Relaxed crystal structures

CsV2O5 (P4/n), relaxed in r2SCAN+U:
{"group": "P4/n", "origin": 2, "cell": {"a": 6.298, "c": 7.663}, "sites": [["Cs", "2a", 0.25, 0.75, 0], ["V", "2b", 0.25, 0.75, 0.5], ["V", "2c", 0.25, 0.25, 0.6977], ["O", "2c", 0.25, 0.25, 0.9102], ["O", "8g", 0.6901, 0.459, 0.3662]]}
